Relaxed crystal structures

La2TlH2 (I4/mmm), relaxed in r2SCAN:
{"group": "I4/mmm", "cell": {"a": 4.079, "c": 12.921}, "sites": [["La", "4e", 0, 0, 0.3511], ["Tl", "2a", 0, 0, 0], ["H", "4d", 0, 0.5, 0.25]]}

La2H5 (P4/mmm), relaxed in r2SCAN:
{"group": "P4/mmm", "cell": {"a": 3.987, "c": 5.57}, "sites": [["La", "1a", 0, 0, 0], ["La", "1d", 0.5, 0.5, 0.5], ["H", "4i", 0, 0.5, 0.2604], ["H", "1c", 0.5, 0.5, 0]]}

LaNiH3 (Pm-3m), relaxed in r2SCAN:
{"group": "Pm-3m", "cell": {"a": 3.68}, "sites": [["La", "1a", 0, 0, 0], ["Ni", "1b", 0.5, 0.5, 0.5], ["H", "3c", 0, 0.5, 0.5]]}

LaRhH3 (Pm-3m), relaxed in r2SCAN:
{"group": "Pm-3m", "cell": {"a": 3.787}, "sites": [["La", "1a", 0, 0, 0], ["Rh", "1b", 0.5, 0.5, 0.5], ["H", "3c", 0, 0.5, 0.5]]}

LaCoH3 (Pm-3m), relaxed in r2SCAN:
{"group": "Pm-3m", "cell": {"a": 3.685}, "sites": [["La", "1a", 0, 0, 0], ["Co", "1b", 0.5, 0.5, 0.5], ["H", "3c", 0, 0.5, 0.5]]}

LaSiH (Cmcm), relaxed in r2SCAN:
{"group": "Cmcm", "cell": {"a": 4.269, "b": 12.694, "c": 4.022}, "sites": [["La", "4c", 0, 0.1451, 0.25], ["Si", "4c", 0, 0.4485, 0.25], ["H", "4c", 0, 0.7446, 0.25]]}

LaAlH2 (Cmcm), relaxed in r2SCAN:
{"group": "Cmcm", "cell": {"a": 4.205, "b": 12.752, "c": 4.352}, "sites": [["La", "4c", 0, 0.152, 0.25], ["Al", "4c", 0, 0.4432, 0.25], ["H", "4c", 0, 0.753, 0.25], ["H", "4c", 0, 0.9464, 0.25]]}

LaPdH3 (Pm-3m), relaxed in r2SCAN:
{"group": "Pm-3m", "cell": {"a": 3.838}, "sites": [["La", "1a", 0, 0, 0], ["Pd", "1b", 0.5, 0.5, 0.5], ["H", "3c", 0, 0.5, 0.5]]}

CaLaSi2H2 (Amm2), relaxed in PBEsol:
{"group": "Amm2", "cell": {"a": 3.919, "b": 4.269, "c": 11.854}, "sites": [["La", "2a", 0, 0, 0.145], ["Ca", "2b", 0.5, 0, 0.8404], ["Si", "2a", 0, 0, 0.4312], ["Si", "2b", 0.5, 0, 0.5449], ["H", "2a", 0, 0, 0.737], ["H", "2b", 0.5, 0, 0.2536]]}

LaRuH3 (Pm-3m), relaxed in r2SCAN:
{"group": "Pm-3m", "cell": {"a": 3.772}, "sites": [["La", "1a", 0, 0, 0], ["Ru", "1b", 0.5, 0.5, 0.5], ["H", "3c", 0, 0.5, 0.5]]}

LaRuSiH (P4/nmm), relaxed in r2SCAN:
{"group": "P4/nmm", "origin": 2, "cell": {"a": 4.209, "c": 7.697}, "sites": [["La", "2c", 0.25, 0.25, 0.6717], ["Ru", "2a", 0.75, 0.25, 0], ["Si", "2c", 0.25, 0.25, 0.1411], ["H", "2b", 0.75, 0.25, 0.5]]}

LaRhH3 (Cmcm), relaxed in r2SCAN:
{"group": "Cmcm", "cell": {"a": 3.99, "b": 12.008, "c": 4.895}, "sites": [["La", "4c", 0, 0.1285, 0.25], ["Rh", "4c", 0, 0.42, 0.25], ["H", "4c", 0, 0.9208, 0.25], ["H", "8f", 0, 0.3198, 0.4882]]}

LaRhH3 (P21/m), relaxed in r2SCAN:
{"group": "P2_1/m", "cell": {"a": 8.481, "b": 4.699, "c": 6.309, "beta": 109.67}, "sites": [["La", "2e", 0.0669, 0.25, 0.2614], ["La", "2e", 0.5636, 0.25, 0.2621], ["Rh", "2e", 0.2103, 0.25, 0.8367], ["Rh", "2e", 0.7097, 0.25, 0.8429], ["H", "2e", 1.0145, 0.25, 0.8482], ["H", "2e", 0.412, 0.25, 0.848], ["H", "4f", 0.1599, 0.5064, 0.6376], ["H", "4f", 0.6608, 0.4993, 0.6433]]}
